Relaxed surfaces of Zr3GeO8 (I-42m)

Miller indices refer to the conventional cell with roughly a = 5.0 Å, c = 10.5 Å. A slab's termination, or an adsorbate's site, needn't be the most stable one. Unless it was free, the lattice is the bulk crystal's, which may come from another functional.

A (112) slab (4 Ge, 32 O and 12 Zr atoms), relaxed in r2SCAN with the first 20 atoms held:
48
Lattice="6.3327 0 0 0 7.0921 0 0 0 25.917" pbc="T T F"
O 4.529 0 11.164
Zr 2.361 0 11.377
Zr 5.528 1.773 11.377
Ge 2.361 3.546 11.377
Zr 5.528 5.319 11.377
O 3.132 2.034 11.898
O 3.132 5.058 11.898
O 0.744 3.546 12.109
O 0.451 0 12.541
O 5.319 2.155 13.376
O 5.319 4.937 13.376
O 2.972 0 13.468
O 2.544 3.546 14.102
Ge 0.376 0 14.315
Zr 3.542 1.773 14.315
Zr 0.376 3.546 14.315
Zr 3.542 5.319 14.315
O 1.147 1.512 14.836
O 1.147 5.58 14.836
O 5.091 0 15.047
O 3.002 2.158 7.537
O 3.002 4.934 7.537
O 0.68 0 7.623
O 0.134 3.546 7.901
Zr 1.238 1.774 8.373
Zr 4.198 3.546 8.386
Zr 1.238 5.318 8.373
Ge 4.405 0 8.913
O 5.152 1.528 8.996
O 5.152 5.564 8.996
O 2.723 0 9.251
O 2.362 3.546 9.62
O 0.965 1.388 10.436
O 0.965 5.704 10.436
O 4.945 3.546 10.515
O 4.793 3.546 15.508
O 3.31 1.399 16.265
O 3.31 5.694 16.265
O 1.001 3.546 16.403
O 0.578 0 17.18
Zr 1.604 1.756 17.215
Zr 1.604 5.336 17.215
Zr 4.625 0 17.283
Ge 4.682 3.546 17.325
O 5.516 2.024 17.777
O 5.516 5.068 17.777
O 2.987 3.546 17.958
O 2.936 0 18.34

A (112) slab (6 Ge, 48 O and 18 Zr atoms), relaxed in r2SCAN with the first 24 atoms held:
72
Lattice="6.3327 0 0 0 7.0921 0 0 0 31.7929" pbc="T T F"
O 5.319 2.155 13.376
O 5.319 4.937 13.376
O 2.972 0 13.468
O 2.544 3.546 14.102
Ge 0.376 0 14.315
Zr 3.542 1.773 14.315
Zr 0.376 3.546 14.315
Zr 3.542 5.319 14.315
O 1.147 1.512 14.836
O 1.147 5.58 14.836
O 5.091 0 15.047
O 4.798 3.546 15.479
O 3.333 1.391 16.314
O 3.333 5.701 16.314
O 0.986 3.546 16.406
O 0.558 0 17.04
Zr 4.723 0 17.253
Zr 1.556 1.773 17.253
Ge 4.723 3.546 17.253
Zr 1.556 5.319 17.253
O 5.494 2.034 17.774
O 5.494 5.058 17.774
O 3.105 3.546 17.985
O 2.813 0 18.417
O 2.977 2.182 7.497
O 2.977 4.91 7.497
O 0.705 0 7.576
O 0.139 3.546 7.876
Zr 1.241 1.765 8.33
Zr 4.198 3.546 8.333
Zr 1.241 5.327 8.33
O 5.151 1.545 8.958
O 5.151 5.547 8.958
Ge 4.41 0 9.074
O 2.689 0 9.261
O 2.373 3.546 9.617
O 0.963 1.404 10.439
O 0.963 5.688 10.439
O 4.933 3.546 10.509
O 4.564 0 10.999
Zr 2.267 0 11.402
Zr 5.575 1.842 11.362
Ge 2.369 3.546 11.37
Zr 5.575 5.251 11.362
O 3.122 2.026 11.912
O 3.122 5.066 11.912
O 0.732 3.546 12.105
O 0.414 0 12.545
O 1.363 2.15 19.248
O 1.363 4.942 19.248
O 5.288 0 19.339
O 4.858 3.546 19.965
Zr 5.906 1.794 20.144
Zr 5.906 5.298 20.144
Ge 2.685 0 20.196
Zr 2.69 3.546 20.254
O 3.437 1.488 20.816
O 3.437 5.604 20.816
O 1.066 0 20.899
O 0.783 3.546 21.358
O 5.647 1.412 22.095
O 5.647 5.68 22.095
O 3.308 3.546 22.286
Zr 0.614 0 23.124
O 2.864 0 23.104
Zr 3.933 1.733 23.063
Zr 3.933 5.359 23.063
Ge 0.655 3.546 23.194
O 1.481 2.024 23.633
O 1.481 5.068 23.633
O 5.297 3.546 23.811
O 5.229 0 24.158
